Relaxed structures from a DFT study of the coincidence interface of B20 CoSi(001) with O-terminated α-quartz SiO2(0001)

They can include metastable forms and reference structures, such as a clean host or a free molecule. Learned potentials proposed many of the starting structures, and made any amorphous part.

A slab (Co80O84Si115), relaxed in r2SCAN with the first 53 atoms held:
279
Lattice="8.7644 0 0 -4.3822 17.5288 0 0 0 33.6688" pbc="T T F"
Si 5.923 9.866 14.815
Si 5.791 0.029 14.909
Si 1.779 1.91 14.864
Si 5.902 5.007 14.937
Si 1.935 6.838 14.868
Si 1.665 12.05 14.866
Si -2.712 14.77 14.879
O 5.599 11.293 15.536
O 2.257 5.487 15.63
O 2.32 0.68 15.727
O 5.605 1.396 15.792
O 0.958 2.953 15.815
O -2.026 13.551 15.76
O 1.158 16.252 15.827
O 5.63 6.295 15.912
O -3.426 15.816 15.871
O 1.503 8 16.001
O 6.083 8.739 15.977
O 1.635 10.843 16.014
O 1.351 13.187 15.99
O 6.093 3.86 16.119
Si -2.283 12.115 16.652
Si 5.41 2.585 17.017
Si 5.689 7.503 17.154
Co 2.191 9.478 17.341
Si 1.324 3.064 17.414
Si 1.246 11.928 17.368
Co 6.529 5.221 17.516
Co 2.159 5.287 17.516
Si 1.224 7.343 17.547
Si 1.353 16.142 17.475
Si -3.097 16.15 17.467
Co 2.169 0.791 17.573
Co 6.538 0.801 17.734
Co -2.199 9.685 17.684
Co 2.145 14.01 17.691
Co -2.212 14.024 17.762
Si -0.047 0.686 18.241
Si -0.047 5.081 18.209
Co 3.506 2.916 18.344
Si 4.292 5.077 18.318
Si -0.059 9.455 18.282
Si 4.324 9.534 18.317
Co -0.844 11.763 18.328
Si 4.325 13.792 18.29
Si 4.316 0.619 18.402
Co -0.959 7.318 18.408
Co 3.523 7.393 18.407
Si -0.055 13.936 18.4
Co 7.871 2.94 18.477
Co 3.342 11.687 18.496
Co 3.48 16.097 18.524
Co -0.933 16.084 18.55
O -1.369 6.345 6.244
O 3.059 9.039 6.337
O -1.14 11.47 6.257
O -1.135 16.467 6.343
O 7.206 1.432 6.372
O 3.255 3.9 6.359
O 2.924 13.976 6.363
O 6.624 7.302 7.29
O -2.055 12.349 7.257
O 2.372 4.805 7.363
O 2.263 14.975 7.444
O -2.023 17.337 7.377
O 6.449 2.357 7.453
O 2.331 9.913 7.483
Si -0.949 6.324 7.806
Si -0.869 11.41 7.849
Si 7.71 1.434 7.911
Si 3.493 8.845 7.883
Si 3.427 13.933 7.901
Si -0.852 16.356 7.931
Si 3.497 3.79 7.954
O 0.341 2.098 8.314
O 0.448 6.931 8.285
O 4.88 14.44 8.312
O 4.898 9.368 8.421
O 0.43 12.072 8.495
O 4.8 4.397 8.643
O 0.456 16.972 8.597
O 3.022 7.559 8.734
O -1.309 10.13 8.725
O 2.95 2.532 8.803
O 7.4 5.098 8.765
O -1.327 15.073 8.787
O 7.386 0.195 8.893
O 2.989 12.741 8.892
Si 1.518 2.087 9.424
Si 1.615 7.076 9.384
Si 6.132 9.539 9.44
Si -2.716 14.537 9.42
Si 6.102 4.562 9.572
Si 1.62 12.201 9.569
Si 1.676 17.151 9.629
O 1.613 0.604 10.043
O 1.844 5.667 10.136
O 6.521 8.11 10.094
O -2.44 13.082 10.077
O 6.485 3.139 10.239
O 1.944 10.754 10.218
O 2.053 15.729 10.309
O 1.162 8.202 10.457
O 1.155 3.143 10.597
O 5.673 10.567 10.609
O -3.196 15.561 10.575
O 5.757 5.643 10.73
O 1.159 13.257 10.714
O 5.597 0.693 10.755
Si 1.455 9.586 11.222
Si -2.881 12.042 11.234
Si -3.044 17.042 11.204
Si 1.437 4.581 11.268
Si 6.04 7.129 11.291
Si 5.971 2.128 11.403
Si 1.529 14.669 11.422
O 4.668 7.713 11.905
O 0.085 10.052 11.933
O 4.5 12.51 11.917
O 0.081 5.026 12.026
O 4.337 17.329 11.999
O 4.669 2.768 12.099
O 0.231 15.283 12.149
O -1.734 17.096 12.144
O 2.678 4.502 12.301
O 2.616 9.359 12.321
O -1.701 11.976 12.347
O -1.561 7.068 12.417
O 7.176 1.931 12.46
O 2.708 14.387 12.498
Si 3.79 8.495 13.003
Si -0.642 10.969 13.033
Si -0.652 16.311 13.044
Si 8.157 0.825 13.131
Si 3.757 3.626 13.12
Si -0.555 6.013 13.135
Si 3.798 13.36 13.098
O 0.701 1.531 13.716
O 0.316 17.424 13.715
O 4.732 9.532 13.809
O 0.456 11.848 13.829
O 4.729 4.657 13.925
O 0.637 6.79 13.88
O 4.934 14.177 13.886
O 3.185 7.426 14.033
O 3.035 2.643 14.146
O -1.424 9.992 14.058
O 3.04 12.304 14.082
O -1.474 15.412 14.096
O 7.311 5.159 14.184
O 7.28 0.048 14.256
Co 1.283 2.051 19.645
Si 6.482 4.277 19.621
Co 5.638 2.075 19.698
Si 2.153 4.283 19.658
Co 1.28 6.423 19.678
Co 5.626 6.432 19.656
Si 6.487 8.648 19.696
Si 2.135 8.675 19.661
Co 1.204 10.76 19.653
Co 5.645 10.81 19.75
Si -2.282 12.985 19.734
Si 2.108 13.041 19.747
Co -3.157 15.187 19.738
Si -2.271 17.426 19.74
Co 1.257 15.205 19.793
Si 2.139 17.425 19.77
Si 3.497 2.076 20.517
Si 7.89 2.075 20.534
Si -0.889 6.436 20.5
Si 3.507 6.461 20.516
Si -0.907 10.826 20.504
Si 3.49 10.827 20.548
Co 0.036 4.211 20.57
Co 4.379 4.202 20.577
Co 0.002 8.572 20.587
Co 4.387 8.596 20.604
Co -0.008 12.95 20.628
Co 4.369 12.953 20.634
Si -0.897 15.207 20.604
Si 3.496 15.208 20.589
Co 4.399 17.363 20.634
Co 0.002 17.353 20.655
Co 6.563 5.121 21.831
Co 2.185 0.759 21.888
Co 6.574 0.754 21.901
Si 1.317 2.889 21.915
Si 5.7 2.888 21.915
Co 2.19 5.125 21.852
Si 1.315 7.261 21.909
Si 5.694 7.255 21.907
Co -2.203 9.496 21.868
Co 2.17 9.506 21.857
Si 1.3 11.631 21.931
Si 5.687 11.639 21.947
Co -2.206 13.874 21.898
Co 2.177 13.875 21.911
Si -3.074 16.028 21.96
Si 1.312 16.033 21.98
Si -0.061 5.082 22.708
Si 4.324 5.079 22.717
Si -0.067 9.455 22.725
Si 4.312 9.46 22.736
Si -0.059 0.703 22.755
Si 4.315 0.706 22.761
Co 3.452 2.939 22.786
Co 7.837 2.94 22.783
Co -0.934 7.311 22.767
Co 3.447 7.313 22.778
Co -0.938 11.687 22.799
Co 3.435 11.689 22.805
Si -0.067 13.834 22.765
Si 4.317 13.836 22.762
Co -0.939 16.079 22.828
Co 3.452 16.079 22.827
Co 1.251 2.024 24.074
Co 5.632 2.025 24.073
Si 2.132 4.256 24.116
Si 6.515 4.256 24.111
Co 1.247 6.396 24.054
Co 5.631 6.395 24.053
Si 2.128 8.629 24.121
Si 6.512 8.626 24.121
Co 1.24 10.769 24.076
Co 5.625 10.772 24.079
Co -3.138 15.157 24.096
Co 1.243 15.157 24.102
Si -2.253 17.403 24.148
Si -2.253 13.006 24.151
Si 2.125 13.006 24.153
Si 2.131 17.403 24.15
Si 3.496 2.079 24.945
Si 7.879 2.08 24.942
Co -0.003 4.23 24.938
Co 4.381 4.229 24.94
Si -0.885 6.454 24.925
Si 3.498 6.453 24.928
Co -0.007 8.604 24.945
Co 4.376 8.604 24.946
Si -0.89 10.831 24.948
Si 3.492 10.832 24.95
Co -0.01 12.985 24.974
Co 4.375 12.986 24.972
Si -0.89 15.219 24.97
Si 3.494 15.218 24.968
Co -0.004 17.377 24.97
Co 4.379 17.377 24.97
Co 2.133 0.763 26.25
Co 6.515 0.764 26.25
Co 2.133 5.14 26.225
Co 6.516 5.14 26.222
Co -2.252 9.51 26.235
Co 2.13 9.51 26.235
Co -2.252 13.896 26.259
Co 2.131 13.896 26.26
Si 1.291 2.916 26.458
Si 5.673 2.917 26.458
Si 1.29 7.286 26.451
Si 5.672 7.286 26.452
Si 1.289 11.662 26.472
Si 5.671 11.662 26.472
Si -3.09 16.057 26.478
Si 1.291 16.057 26.48
Co 3.479 2.978 27.029
Co 7.861 2.978 27.027
Co -0.905 7.347 27.02
Co 3.478 7.346 27.021
Co -0.906 11.723 27.041
Co 3.476 11.724 27.041
Co 3.479 16.12 27.05
Si -0.096 0.797 27.086
Si 4.286 0.797 27.087
Si -0.095 5.171 27.063
Si 4.287 5.17 27.065
Si -0.098 9.541 27.073
Si 4.284 9.542 27.074
Si -0.098 13.93 27.095
Si 4.284 13.93 27.094
Co -0.903 16.119 27.051

A slab (Co80O84Si115, net moment 11.4 μB), relaxed in r2SCAN with the first 53 atoms held:
279
Lattice="8.7644 0 0 -4.3822 17.5288 0 0 0 33.6688" pbc="T T F"
Si 5.923 9.866 14.815
Si 5.791 0.029 14.909
Si 1.779 1.91 14.864
Si 5.902 5.007 14.937
Si 1.935 6.838 14.868
Si 1.665 12.05 14.866
Si -2.712 14.77 14.879
O 5.599 11.293 15.536
O 2.257 5.487 15.63
O 2.32 0.68 15.727
O 5.605 1.396 15.792
O 0.958 2.953 15.815
O -2.026 13.551 15.76
O 1.158 16.252 15.827
O 5.63 6.295 15.912
O -3.426 15.816 15.871
O 1.503 8 16.001
O 6.083 8.739 15.977
O 1.635 10.843 16.014
O 1.351 13.187 15.99
O 6.093 3.86 16.119
Si -2.283 12.115 16.652
Si 5.41 2.585 17.017
Si 5.689 7.503 17.154
Co 2.191 9.478 17.341
Si 1.324 3.064 17.414
Si 1.246 11.928 17.368
Co 6.529 5.221 17.516
Co 2.159 5.287 17.516
Si 1.224 7.343 17.547
Si 1.353 16.142 17.475
Si -3.097 16.15 17.467
Co 2.169 0.791 17.573
Co 6.538 0.801 17.734
Co -2.199 9.685 17.684
Co 2.145 14.01 17.691
Co -2.212 14.024 17.762
Si -0.047 0.686 18.241
Si -0.047 5.081 18.209
Co 3.506 2.916 18.344
Si 4.292 5.077 18.318
Si -0.059 9.455 18.282
Si 4.324 9.534 18.317
Co -0.844 11.763 18.328
Si 4.325 13.792 18.29
Si 4.316 0.619 18.402
Co -0.959 7.318 18.408
Co 3.523 7.393 18.407
Si -0.055 13.936 18.4
Co 7.871 2.94 18.477
Co 3.342 11.687 18.496
Co 3.48 16.097 18.524
Co -0.933 16.084 18.55
O -1.376 6.346 6.243
O 3.054 9.045 6.341
O -1.145 11.465 6.256
O -1.133 16.462 6.338
O 7.201 1.433 6.367
O 3.249 3.904 6.355
O 2.922 13.977 6.36
O 6.615 7.301 7.289
O -2.059 12.346 7.255
O 6.446 2.358 7.449
O 2.367 4.806 7.363
O 2.258 14.975 7.44
O -2.022 17.334 7.369
O 2.327 9.914 7.49
Si -0.956 6.325 7.805
Si -0.873 11.407 7.849
Si 7.706 1.433 7.906
Si 3.493 3.788 7.949
Si 3.488 8.844 7.886
Si 3.422 13.934 7.898
Si -0.854 16.352 7.927
O 0.338 2.095 8.31
O 0.439 6.934 8.285
O 4.874 14.443 8.313
O 4.894 9.363 8.425
O 0.424 12.07 8.496
O 4.796 4.393 8.64
O 0.453 16.967 8.596
O 3.015 7.555 8.732
O -1.313 10.127 8.725
O 2.947 2.527 8.794
O 7.395 5.098 8.764
O -1.331 15.07 8.782
O 7.382 0.193 8.887
O 2.985 12.74 8.888
Si 1.517 2.082 9.417
Si 1.608 7.075 9.383
Si 6.129 9.536 9.441
Si -2.719 14.536 9.417
Si 6.097 4.56 9.569
Si 1.617 12.2 9.567
Si 1.674 17.149 9.626
O 1.613 0.598 10.035
O 1.833 5.664 10.135
O 6.521 8.107 10.096
O -2.445 13.078 10.071
O 6.48 3.138 10.239
O 1.942 10.754 10.217
O 2.054 15.728 10.306
O 1.159 8.202 10.458
O 1.157 3.137 10.593
O 5.671 10.565 10.61
O -3.195 15.558 10.577
O 5.748 5.642 10.726
O 1.156 13.257 10.711
O 5.596 0.692 10.752
Si 1.453 9.586 11.222
Si -2.883 12.041 11.232
Si -3.043 17.041 11.2
Si 1.434 4.575 11.265
Si 6.038 7.125 11.291
Si 5.968 2.126 11.402
Si 1.528 14.669 11.419
O 4.669 7.714 11.906
O 0.083 10.053 11.933
O 4.499 12.51 11.917
O 0.075 5.01 12.027
O 4.339 17.33 11.997
O 4.665 2.761 12.101
O 0.231 15.285 12.147
O -1.732 17.099 12.141
O 2.677 4.5 12.296
O 2.615 9.359 12.321
O -1.702 11.978 12.344
O -1.563 7.056 12.417
O 7.175 1.929 12.457
O 2.706 14.385 12.496
Si 3.79 8.496 13.003
Si -0.641 10.975 13.031
Si -0.653 16.312 13.042
Si 8.157 0.825 13.129
Si 3.757 3.628 13.118
Si -0.552 6.005 13.134
Si 3.798 13.36 13.098
O 0.699 1.532 13.718
O 0.314 17.424 13.716
O 4.731 9.538 13.807
O 0.46 11.857 13.821
O 4.736 4.661 13.914
O 0.648 6.782 13.864
O 4.933 14.179 13.885
O 3.188 7.431 14.038
O 3.033 2.651 14.15
O -1.423 10 14.061
O 3.043 12.306 14.087
O -1.477 15.414 14.093
O 7.32 5.161 14.2
O 7.279 0.047 14.254
Co 5.625 6.396 19.639
Co 1.22 10.745 19.631
Co 1.267 2.033 19.675
Co 5.641 2.068 19.709
Si 2.153 4.272 19.66
Si 6.498 4.252 19.676
Co 1.249 6.407 19.702
Si 2.138 8.647 19.68
Si 6.475 8.62 19.706
Si -2.287 12.983 19.733
Si -2.269 17.42 19.74
Co 5.621 10.799 19.762
Si 2.105 13.035 19.755
Co -3.161 15.17 19.759
Co 1.241 15.194 19.806
Si 2.139 17.423 19.778
Si 3.498 2.079 20.518
Si 7.886 2.065 20.55
Si -0.901 6.425 20.511
Si 3.504 6.445 20.522
Si -0.916 10.829 20.496
Co 0.038 4.2 20.597
Co 4.379 4.197 20.595
Co -0.007 8.569 20.609
Co 4.393 8.574 20.616
Si 3.478 10.814 20.559
Co 0.002 12.936 20.636
Si -0.908 15.203 20.61
Si 3.495 15.213 20.588
Co 4.404 17.361 20.645
Co 4.362 12.952 20.655
Co -0.006 17.341 20.671
Co 6.572 0.748 21.911
Co 2.192 0.754 21.878
Si 1.312 2.883 21.937
Si 5.695 2.882 21.94
Co 2.182 5.127 21.855
Co 6.563 5.119 21.854
Si 5.685 7.239 21.925
Si 1.307 7.257 21.933
Co -2.195 9.492 21.862
Co 2.152 9.507 21.863
Co -2.217 13.874 21.902
Co 2.184 13.878 21.908
Si 1.288 11.625 21.953
Si 5.682 11.638 21.96
Si -3.081 16.024 21.971
Si 1.309 16.042 21.994
Si -0.07 5.076 22.732
Si 4.319 5.072 22.735
Si -0.065 0.702 22.775
Si 4.321 0.71 22.778
Co 3.445 2.938 22.804
Co 7.836 2.936 22.801
Co -0.946 7.331 22.787
Co 3.439 7.302 22.797
Si 4.294 9.449 22.751
Si -0.068 9.459 22.754
Co -0.947 11.679 22.815
Co 3.421 11.702 22.816
Si -0.084 13.825 22.776
Si 4.316 13.834 22.786
Co -0.947 16.094 22.848
Co 3.448 16.076 22.851
Co 1.25 2.008 24.094
Co 5.63 2.02 24.101
Si 2.131 4.245 24.148
Si 6.517 4.244 24.144
Co 1.234 6.381 24.072
Co 5.626 6.38 24.075
Co 1.238 10.762 24.1
Co 5.612 10.753 24.081
Co -3.148 15.15 24.112
Co 1.225 15.14 24.101
Si 2.128 8.621 24.151
Si 6.511 8.617 24.163
Si -2.253 13 24.176
Si 2.125 13 24.193
Si -2.255 17.398 24.182
Si 2.129 17.402 24.172
Si 3.499 2.068 24.968
Si 7.881 2.069 24.967
Co -0.003 4.22 24.97
Co 4.379 4.222 24.972
Si -0.884 6.447 24.96
Si 3.499 6.446 24.96
Co -0.005 8.598 24.976
Co 4.373 8.597 24.972
Si -0.89 10.825 24.976
Si 3.497 10.824 24.981
Co -0.013 12.98 24.999
Co 4.377 12.979 25
Si -0.89 15.212 25
Si 3.493 15.212 25
Co 0.002 17.356 24.993
Co 4.382 17.357 24.992
Co 2.137 5.155 26.246
Co 6.52 5.154 26.246
Co 2.139 0.774 26.269
Co 6.523 0.772 26.267
Co -2.25 9.529 26.258
Co 2.134 9.527 26.258
Co -2.249 13.917 26.279
Co 2.133 13.92 26.282
Si 1.268 2.924 26.513
Si 5.652 2.922 26.508
Si 1.262 7.296 26.523
Si 5.643 7.295 26.52
Si 1.26 11.672 26.535
Si 5.642 11.674 26.54
Si -3.124 16.066 26.556
Si 1.258 16.069 26.56
Co 3.463 2.98 27.099
Co 7.845 2.979 27.099
Si -0.102 5.149 27.133
Si 4.282 5.152 27.132
Co -0.926 7.354 27.09
Co 3.457 7.353 27.09
Si -0.107 9.523 27.143
Si 4.275 9.522 27.144
Co -0.928 11.732 27.107
Co 3.455 11.733 27.108
Co -0.93 16.125 27.13
Co 3.452 16.126 27.128
Si -0.098 0.776 27.152
Si 4.285 0.774 27.151
Si -0.109 13.906 27.168
Si 4.276 13.908 27.168
